Relaxed structures from a DFT study of Ti on Mo's site in free-standing monolayer 2H-MoSe2

They can include metastable forms and reference structures, such as a clean host or a free molecule. Learned potentials proposed many of the starting structures, and made any amorphous part.

A slab (Mo35Se72Ti, charge -2), relaxed in HSE06:
108
Lattice="19.6876 0 0 -9.8438 17.05 0 0 0 19" pbc="T T F"
Se -1.64 4.748 7.847
Se 1.639 4.747 7.847
Se -3.279 7.583 7.849
Se 3.278 7.582 7.85
Se -4.916 10.419 7.85
Se -1.638 10.421 7.849
Se 1.638 10.42 7.849
Se 4.915 10.418 7.849
Se -6.552 13.256 7.847
Se 0 13.258 7.849
Se 3.276 13.258 7.85
Se 6.552 13.256 7.846
Se -4.911 16.096 7.847
Se -1.637 16.097 7.849
Se 1.637 16.097 7.849
Se 4.913 16.096 7.846
Se 0.001 1.907 7.855
Se 3.278 1.891 7.858
Se 6.562 1.89 7.854
Se 9.844 1.891 7.852
Se 13.127 1.89 7.853
Se 16.412 1.892 7.857
Se 4.917 4.736 7.854
Se 8.201 4.735 7.853
Se 11.486 4.735 7.853
Se 14.77 4.737 7.853
Se 0 7.584 7.851
Se 6.559 7.579 7.853
Se 9.843 7.58 7.853
Se 13.127 7.58 7.852
Se 8.199 10.423 7.854
Se 11.487 10.424 7.854
Se -3.276 13.258 7.85
Se 9.844 13.267 7.857
Se -8.19 16.096 7.854
Se 8.194 16.096 7.854
Ti 0.002 -0.001 9.5
Mo 4.924 2.842 9.501
Mo 8.204 2.839 9.5
Mo 11.485 2.839 9.5
Mo 14.765 2.843 9.499
Mo -1.656 2.873 9.5
Mo 1.656 2.873 9.501
Mo -3.278 5.697 9.5
Mo 0 5.696 9.5
Mo 3.277 5.696 9.501
Mo 6.56 5.685 9.5
Mo 9.844 5.683 9.5
Mo 13.127 5.685 9.5
Mo -4.917 8.528 9.5
Mo -1.64 8.531 9.5
Mo 1.639 8.531 9.5
Mo 4.916 8.527 9.5
Mo 8.2 8.526 9.5
Mo 11.486 8.526 9.5
Mo -6.55 11.363 9.5
Mo -3.275 11.364 9.5
Mo 0 11.366 9.5
Mo 3.275 11.364 9.5
Mo 6.548 11.363 9.5
Mo 9.843 11.366 9.5
Mo -8.183 14.179 9.5
Mo -4.91 14.202 9.5
Mo -1.635 14.204 9.5
Mo 1.636 14.204 9.499
Mo 4.911 14.202 9.499
Mo 8.183 14.179 9.5
Mo -6.526 17.047 9.501
Mo -3.271 17.04 9.5
Mo 0 17.044 9.5
Mo 3.272 17.04 9.499
Mo 6.528 17.047 9.499
Se 0 1.907 11.146
Se 3.278 1.891 11.144
Se 6.562 1.89 11.147
Se 9.845 1.891 11.147
Se 13.127 1.89 11.146
Se 16.411 1.891 11.142
Se 4.917 4.737 11.147
Se 8.202 4.735 11.147
Se 11.487 4.735 11.147
Se 14.77 4.737 11.146
Se 0 7.584 11.15
Se 6.559 7.579 11.148
Se 9.843 7.58 11.147
Se 13.127 7.58 11.148
Se 8.199 10.423 11.147
Se 11.487 10.423 11.147
Se -3.275 13.257 11.15
Se 3.276 13.258 11.149
Se 9.844 13.267 11.143
Se -8.19 16.096 11.147
Se 1.638 16.097 11.15
Se 8.193 16.096 11.145
Se -1.641 4.748 11.154
Se 1.639 4.747 11.154
Se -3.279 7.583 11.151
Se 3.278 7.583 11.151
Se -4.916 10.419 11.151
Se -1.638 10.421 11.151
Se 1.638 10.421 11.151
Se 4.915 10.419 11.151
Se -6.552 13.255 11.154
Se 0.001 13.258 11.151
Se 6.552 13.256 11.153
Se -4.911 16.096 11.154
Se -1.636 16.097 11.15
Se 4.913 16.096 11.153

A slab (Mo35Se72Ti, charge +1, net moment 3 μB), relaxed in rev-vdW-DF2:
108
Lattice="19.8217 0 0 -9.9108 17.1661 0 0 0 19" pbc="T T F"
Se 0.001 1.941 7.846
Se 3.303 1.906 7.832
Se 6.612 1.909 7.827
Se 9.911 1.909 7.823
Se 13.21 1.909 7.825
Se 16.52 1.907 7.83
Se -1.658 4.798 7.816
Se 1.659 4.799 7.817
Se 4.959 4.771 7.827
Se 8.26 4.769 7.827
Se 11.561 4.769 7.826
Se 14.863 4.771 7.826
Se -3.306 7.636 7.825
Se 0 7.639 7.827
Se 3.307 7.636 7.826
Se 6.609 7.628 7.824
Se 9.911 7.628 7.826
Se 13.213 7.629 7.823
Se -4.951 10.484 7.825
Se -1.65 10.491 7.824
Se 1.65 10.491 7.824
Se 4.951 10.484 7.825
Se 8.259 10.485 7.826
Se 11.563 10.486 7.826
Se -6.584 13.33 7.816
Se -3.295 13.346 7.827
Se 0 13.349 7.823
Se 3.296 13.346 7.825
Se 6.585 13.33 7.815
Se 9.912 13.353 7.831
Se -8.229 16.195 7.846
Se -4.925 16.203 7.817
Se -1.645 16.211 7.825
Se 1.645 16.211 7.824
Se 4.927 16.203 7.815
Se 8.231 16.196 7.845
Ti 0.001 -0.001 9.499
Mo 6.618 0 9.501
Mo 9.911 0.003 9.5
Mo 13.204 0 9.499
Mo -1.668 2.915 9.499
Mo 1.668 2.916 9.501
Mo 4.958 2.862 9.501
Mo 8.263 2.861 9.501
Mo 11.56 2.861 9.5
Mo 14.865 2.862 9.499
Mo -3.309 5.731 9.5
Mo 0 5.731 9.501
Mo 3.309 5.731 9.501
Mo 6.609 5.725 9.501
Mo 9.911 5.722 9.501
Mo 13.213 5.725 9.5
Mo -1.653 8.588 9.5
Mo 1.654 8.588 9.501
Mo 4.958 8.581 9.501
Mo 8.258 8.58 9.501
Mo 11.564 8.58 9.5
Mo 14.863 8.581 9.5
Mo -6.602 11.435 9.5
Mo -3.3 11.439 9.5
Mo 0 11.444 9.5
Mo 3.3 11.44 9.5
Mo 6.602 11.435 9.5
Mo 9.911 11.442 9.5
Mo -8.219 14.263 9.5
Mo -4.947 14.3 9.501
Mo -1.646 14.304 9.5
Mo 1.647 14.304 9.499
Mo 4.948 14.301 9.499
Mo 8.221 14.263 9.499
Mo -6.551 17.152 9.501
Mo 6.552 17.153 9.499
Se 0 1.94 11.153
Se 3.302 1.906 11.169
Se 6.612 1.909 11.175
Se 9.912 1.909 11.177
Se 13.211 1.909 11.173
Se 16.519 1.906 11.168
Se -1.659 4.798 11.183
Se 1.658 4.798 11.185
Se 4.959 4.771 11.175
Se 8.261 4.769 11.175
Se 11.562 4.769 11.174
Se 14.862 4.771 11.174
Se -3.306 7.636 11.175
Se 0 7.639 11.175
Se 3.306 7.636 11.176
Se 6.609 7.629 11.177
Se 9.911 7.628 11.174
Se 13.213 7.628 11.177
Se -4.951 10.484 11.175
Se -1.65 10.491 11.177
Se 1.65 10.492 11.177
Se 4.951 10.485 11.176
Se 8.258 10.486 11.174
Se 11.563 10.486 11.174
Se -6.584 13.33 11.184
Se -3.295 13.346 11.174
Se 0.001 13.349 11.176
Se 3.296 13.347 11.173
Se 6.585 13.331 11.183
Se 9.911 13.353 11.169
Se -8.229 16.195 11.155
Se -4.926 16.203 11.185
Se -1.644 16.211 11.176
Se 1.645 16.211 11.175
Se 4.927 16.203 11.183
Se 8.231 16.195 11.153

A slab (Mo35Se72Ti, net moment 2 μB), relaxed in rev-vdW-DF2:
108
Lattice="19.8217 0 0 -9.9108 17.1661 0 0 0 19" pbc="T T F"
Se -0.001 1.934 7.834
Se 3.314 1.913 7.818
Se 6.612 1.907 7.829
Se 9.911 1.908 7.827
Se 13.214 1.907 7.828
Se 16.527 1.903 7.838
Se -1.654 4.796 7.817
Se 1.659 4.778 7.831
Se 4.958 4.773 7.829
Se 8.261 4.769 7.826
Se 11.563 4.768 7.828
Se 14.865 4.77 7.826
Se -3.304 7.634 7.827
Se 0.002 7.637 7.826
Se 3.304 7.635 7.823
Se 6.608 7.629 7.827
Se 9.911 7.63 7.828
Se 13.215 7.629 7.825
Se -4.951 10.487 7.828
Se -1.65 10.491 7.824
Se 1.649 10.49 7.825
Se 4.949 10.484 7.826
Se 8.259 10.49 7.828
Se 11.563 10.489 7.826
Se -6.584 13.335 7.817
Se -3.296 13.349 7.826
Se -0.002 13.349 7.825
Se 3.294 13.346 7.827
Se 6.58 13.33 7.813
Se 9.912 13.362 7.838
Se -8.237 16.198 7.835
Se -4.943 16.214 7.831
Se -1.647 16.21 7.823
Se 1.644 16.21 7.825
Se 4.924 16.2 7.813
Se 8.234 16.197 7.859
Ti 0.038 0.021 9.5
Mo 3.326 0.021 9.5
Mo 9.909 -0.001 9.5
Mo -1.653 2.915 9.5
Mo 1.68 2.869 9.5
Mo 4.958 2.863 9.5
Mo 8.262 2.864 9.5
Mo 11.562 2.859 9.5
Mo 14.868 2.863 9.5
Mo -3.307 5.727 9.5
Mo -0.003 5.733 9.5
Mo 3.309 5.738 9.5
Mo 6.612 5.723 9.5
Mo 9.911 5.722 9.5
Mo 13.215 5.724 9.5
Mo -4.957 8.582 9.5
Mo -1.65 8.588 9.5
Mo 1.654 8.586 9.5
Mo 4.954 8.582 9.5
Mo 8.257 8.584 9.5
Mo 11.565 8.583 9.5
Mo -6.604 11.439 9.5
Mo -3.298 11.443 9.5
Mo -0.001 11.444 9.5
Mo 3.299 11.44 9.5
Mo 6.598 11.437 9.5
Mo 9.913 11.444 9.5
Mo -8.211 14.276 9.5
Mo -4.947 14.297 9.5
Mo -1.648 14.305 9.5
Mo 1.646 14.303 9.5
Mo 4.946 14.299 9.5
Mo 8.206 14.261 9.5
Mo 6.543 17.143 9.5
Mo -3.287 17.162 9.5
Mo 3.293 17.162 9.5
Se 8.233 16.197 11.142
Se -0.001 1.934 11.166
Se 3.314 1.913 11.182
Se 6.613 1.907 11.171
Se 9.911 1.908 11.173
Se 13.214 1.907 11.171
Se 16.526 1.903 11.162
Se -1.654 4.796 11.183
Se 1.659 4.778 11.169
Se 4.958 4.773 11.171
Se 8.261 4.769 11.174
Se 11.563 4.768 11.172
Se 14.865 4.77 11.174
Se -3.304 7.634 11.172
Se 0.002 7.637 11.174
Se 3.304 7.635 11.177
Se 6.608 7.629 11.173
Se 9.911 7.63 11.172
Se 13.215 7.629 11.174
Se -4.951 10.487 11.172
Se -1.65 10.491 11.175
Se 1.649 10.49 11.174
Se 4.949 10.484 11.174
Se 8.259 10.49 11.172
Se 11.563 10.489 11.174
Se -6.584 13.335 11.184
Se -3.296 13.349 11.174
Se -0.001 13.349 11.174
Se 3.294 13.346 11.172
Se 6.58 13.33 11.187
Se 9.911 13.362 11.162
Se -8.237 16.198 11.166
Se -4.943 16.214 11.17
Se -1.646 16.21 11.177
Se 1.644 16.21 11.174
Se 4.924 16.2 11.186

A slab (Mo35Se72Ti, charge -1, net moment 1 μB), relaxed in rev-vdW-DF2:
108
Lattice="19.8217 0 0 -9.9108 17.1661 0 0 0 19" pbc="T T F"
Se 0.004 1.925 7.845
Se 3.309 1.909 7.825
Se 6.61 1.905 7.829
Se 9.912 1.905 7.828
Se 13.219 1.904 7.829
Se 16.538 1.896 7.848
Se -1.649 4.798 7.813
Se 1.657 4.782 7.825
Se 4.954 4.771 7.831
Se 8.259 4.768 7.829
Se 11.566 4.767 7.831
Se 14.872 4.766 7.829
Se -3.303 7.636 7.829
Se 0.002 7.639 7.828
Se 3.303 7.637 7.824
Se 6.606 7.63 7.829
Se 9.911 7.629 7.829
Se 13.217 7.629 7.828
Se -4.952 10.492 7.827
Se -1.651 10.494 7.826
Se 1.649 10.492 7.827
Se 4.949 10.488 7.824
Se 8.256 10.49 7.831
Se 11.566 10.489 7.829
Se -6.606 13.35 7.829
Se -0.003 13.349 7.826
Se 3.297 13.345 7.828
Se 6.598 13.341 7.826
Se 9.913 13.346 7.825
Se -3.303 13.351 7.828
Se -8.252 16.208 7.812
Se -4.953 16.212 7.829
Se -1.651 16.209 7.827
Se 1.647 16.209 7.829
Se 4.931 16.195 7.813
Se 8.246 16.201 7.846
Mo 3.319 0.011 9.5
Mo -1.641 2.928 9.5
Mo 1.68 2.885 9.5
Mo 4.959 2.861 9.5
Mo 8.262 2.86 9.5
Mo 11.566 2.856 9.5
Mo 14.869 2.859 9.5
Mo -3.3 5.729 9.5
Mo -0.002 5.735 9.5
Mo 3.303 5.739 9.5
Mo 6.608 5.723 9.5
Mo 9.912 5.721 9.5
Mo 13.22 5.722 9.5
Mo -4.954 8.586 9.5
Mo -1.65 8.591 9.5
Mo 1.653 8.589 9.5
Mo 4.951 8.586 9.5
Mo 8.258 8.582 9.5
Mo 11.565 8.581 9.5
Mo -6.599 11.44 9.5
Mo -3.301 11.444 9.5
Mo -0.002 11.445 9.5
Mo 3.299 11.44 9.5
Mo 6.593 11.436 9.5
Mo 9.912 11.441 9.5
Mo -4.95 14.302 9.5
Mo -1.65 14.303 9.5
Mo 1.646 14.3 9.5
Mo 4.943 14.3 9.5
Mo 8.252 14.268 9.5
Mo 11.561 14.286 9.5
Ti -9.864 17.14 9.5
Mo 6.555 17.124 9.5
Mo -3.296 17.161 9.5
Mo -0.002 17.164 9.5
Mo 3.3 17.16 9.5
Se 0.004 1.924 11.154
Se 3.309 1.909 11.175
Se 6.61 1.905 11.171
Se 9.912 1.905 11.172
Se 13.219 1.904 11.172
Se 16.538 1.896 11.153
Se -1.649 4.798 11.188
Se 1.657 4.781 11.175
Se 4.954 4.771 11.17
Se 8.259 4.768 11.172
Se 11.566 4.766 11.17
Se 14.872 4.766 11.172
Se -3.303 7.636 11.172
Se 0.002 7.638 11.173
Se 3.303 7.636 11.176
Se 6.606 7.63 11.171
Se 9.911 7.629 11.172
Se 13.217 7.629 11.172
Se -4.952 10.492 11.174
Se -1.651 10.493 11.174
Se 1.649 10.492 11.174
Se 4.949 10.488 11.176
Se 8.256 10.49 11.17
Se 11.566 10.489 11.171
Se -6.606 13.349 11.172
Se -0.003 13.349 11.174
Se 3.297 13.345 11.173
Se 6.598 13.341 11.175
Se 9.912 13.346 11.176
Se -3.302 13.351 11.173
Se -8.252 16.209 11.188
Se -4.953 16.213 11.172
Se -1.651 16.209 11.174
Se 1.647 16.209 11.172
Se 4.931 16.195 11.188
Se 8.247 16.201 11.154

A slab (Mo35Se72Ti, charge -2), relaxed in rev-vdW-DF2:
108
Lattice="19.8217 0 0 -9.9108 17.1661 0 0 0 19" pbc="T T F"
Se 0.001 1.917 7.833
Se 3.296 1.903 7.834
Se 6.605 1.902 7.83
Se 9.912 1.903 7.829
Se 13.219 1.901 7.831
Se 16.527 1.902 7.835
Se -1.65 4.78 7.822
Se 1.65 4.78 7.822
Se 4.949 4.768 7.83
Se 8.257 4.767 7.83
Se 11.565 4.767 7.83
Se 14.873 4.768 7.83
Se -3.3 7.635 7.826
Se 0 7.637 7.826
Se 3.3 7.635 7.826
Se 6.603 7.632 7.829
Se 9.911 7.632 7.83
Se 13.218 7.632 7.829
Se -4.949 10.491 7.826
Se -1.649 10.492 7.825
Se 1.649 10.492 7.826
Se 4.949 10.491 7.826
Se 8.256 10.496 7.831
Se 11.566 10.497 7.831
Se -6.596 13.347 7.823
Se -3.298 13.348 7.827
Se 0 13.348 7.826
Se 3.298 13.348 7.827
Se 6.597 13.347 7.824
Se 9.912 13.361 7.834
Se -8.25 16.207 7.832
Se -4.947 16.205 7.822
Se -1.649 16.207 7.826
Se 1.649 16.206 7.827
Se 4.946 16.205 7.823
Se 8.25 16.207 7.834
Ti 0 0 9.5
Mo -1.66 2.894 9.499
Mo 1.662 2.893 9.499
Mo 4.955 2.86 9.499
Mo 8.259 2.857 9.499
Mo 11.564 2.857 9.499
Mo 14.868 2.861 9.5
Mo -3.298 5.735 9.499
Mo 0 5.736 9.499
Mo 3.298 5.734 9.499
Mo 6.603 5.723 9.499
Mo 9.911 5.722 9.499
Mo 13.218 5.724 9.499
Mo -4.95 8.587 9.499
Mo -1.65 8.59 9.499
Mo 1.649 8.59 9.499
Mo 4.949 8.587 9.499
Mo 8.256 8.585 9.499
Mo 11.565 8.585 9.499
Mo -6.593 11.443 9.5
Mo -3.297 11.442 9.499
Mo 0 11.444 9.499
Mo 3.297 11.442 9.5
Mo 6.592 11.442 9.5
Mo 9.91 11.446 9.5
Mo -8.237 14.281 9.5
Mo -4.944 14.299 9.5
Mo -1.646 14.3 9.499
Mo 1.647 14.3 9.5
Mo 4.943 14.299 9.5
Mo 8.238 14.28 9.5
Mo -6.575 17.158 9.5
Mo -3.296 17.155 9.499
Mo 0 17.16 9.5
Mo 3.295 17.154 9.5
Mo 6.574 17.157 9.5
Se 0 1.917 11.166
Se 3.296 1.903 11.164
Se 6.604 1.902 11.168
Se 9.911 1.903 11.17
Se 13.219 1.902 11.169
Se 16.527 1.903 11.165
Se -1.65 4.78 11.176
Se 1.65 4.78 11.176
Se 4.949 4.768 11.168
Se 8.257 4.767 11.168
Se 11.565 4.767 11.168
Se 14.873 4.769 11.168
Se -3.3 7.635 11.172
Se 0 7.637 11.172
Se 3.3 7.634 11.172
Se 6.603 7.631 11.169
Se 9.911 7.632 11.168
Se 13.218 7.632 11.169
Se -4.949 10.49 11.173
Se -1.649 10.492 11.173
Se 1.649 10.492 11.173
Se 4.949 10.491 11.173
Se 8.256 10.496 11.169
Se 11.566 10.496 11.168
Se -6.596 13.347 11.177
Se -3.297 13.348 11.172
Se 0 13.348 11.173
Se 3.297 13.348 11.173
Se 6.597 13.347 11.177
Se 9.912 13.36 11.166
Se -8.25 16.208 11.169
Se -4.947 16.206 11.177
Se -1.649 16.207 11.173
Se 1.648 16.206 11.173
Se 4.946 16.205 11.178
Se 8.252 16.207 11.167
